Relaxed point defects in Cu2InGaO4 (P-3m1)

Each is one defect in a periodic cell, named by the atoms that it adds and removes. Nearby atoms may have rearranged, and its site needn't be the most stable one. Unless it was free, the lattice is the bulk crystal's, which may come from another functional.

In in place of one Cu atom (Cu23Ga12In13O48, charge +1, atomic moments summing to 0.9 μB), loosely relaxed in r2SCAN:
96
Lattice="9.3979 5.4259 0 0 10.8517 0 0 0 11.5477" pbc="T T T"
In 6.26 5.402 0.019
In 4.689 8.117 0.034
In 3.123 10.826 0.02
In 9.391 10.841 0.016
In 4.692 13.54 0.042
In 9.386 16.237 0.005
O 3.075 1.807 1.142
O 1.59 4.489 1.113
O 9.393 7.228 1.054
O 7.807 9.905 1.132
O 4.675 4.512 1.16
O 3.114 7.192 1.156
O 6.284 7.225 1.15
O 1.558 9.912 1.16
O 4.701 9.937 1.163
O 6.265 12.62 1.161
O 9.389 12.639 1.158
O 7.821 15.337 1.16
Cu 3.075 1.843 2.979
In 0.174 2.642 2.952
Cu 4.675 4.541 2.991
Cu 1.781 4.687 2.969
Cu 3.1 7.191 2.989
Cu 0 7.257 2.99
Cu 6.252 7.252 2.985
Cu 1.586 9.863 2.991
Cu 4.715 9.949 2.993
Cu 7.707 9.983 2.976
Cu 6.289 12.635 2.992
Cu 7.804 15.292 2.991
O 3.122 1.818 4.818
O 4.699 4.529 4.825
O 1.601 4.56 4.826
O 0 7.239 4.825
O 3.135 7.236 4.825
O 6.269 7.242 4.823
O 1.573 9.936 4.824
O 4.703 9.954 4.827
O 7.818 9.957 4.82
O 6.265 12.658 4.826
O 7.826 15.361 4.825
O 9.394 7.225 4.87
Ga 3.146 5.444 5.803
Ga 6.266 5.422 5.776
Ga 0.006 5.452 5.775
Ga 1.571 8.142 5.788
Ga 4.699 8.143 5.777
Ga 7.82 8.133 5.825
Ga -0.001 10.832 5.773
Ga 3.136 10.845 5.776
Ga 6.26 10.861 5.795
Ga 4.708 13.568 5.775
Ga 7.829 13.567 5.789
Ga 1.587 2.707 5.85
O 0.011 3.648 6.707
O 3.145 3.619 6.722
O 6.261 3.615 6.732
O 1.569 6.344 6.729
O 4.708 6.337 6.727
O 7.825 6.316 6.722
O 0.001 9.043 6.725
O 3.142 9.041 6.731
O 6.266 9.047 6.723
O 1.577 11.738 6.722
O 4.692 11.763 6.725
O 7.833 11.759 6.725
Cu 9.381 9.129 8.54
Cu 3.206 3.61 8.553
Cu 6.237 3.607 8.581
Cu 1.538 6.332 8.567
Cu 4.726 6.334 8.572
Cu 7.81 6.258 8.558
Cu -0.001 9.038 8.568
Cu 3.148 9.036 8.58
Cu 6.221 9.038 8.559
Cu 1.584 11.653 8.554
Cu 7.848 11.738 8.569
Cu 4.672 11.762 8.575
O 3.17 3.597 10.38
O 1.549 6.31 10.402
O 4.715 6.325 10.412
O 7.82 6.27 10.391
O 3.135 9.017 10.424
O 6.225 9.024 10.392
O 9.38 9.064 10.369
O 1.562 11.683 10.385
O 4.672 11.748 10.42
O 7.828 11.73 10.408
O 6.243 14.442 10.425
O 9.389 14.437 10.407
In 1.569 2.684 11.399
In 7.808 8.107 11.447
In 3.138 5.413 11.495
In 1.559 8.113 11.541
In 6.248 10.833 11.516
In 7.822 13.539 11.54
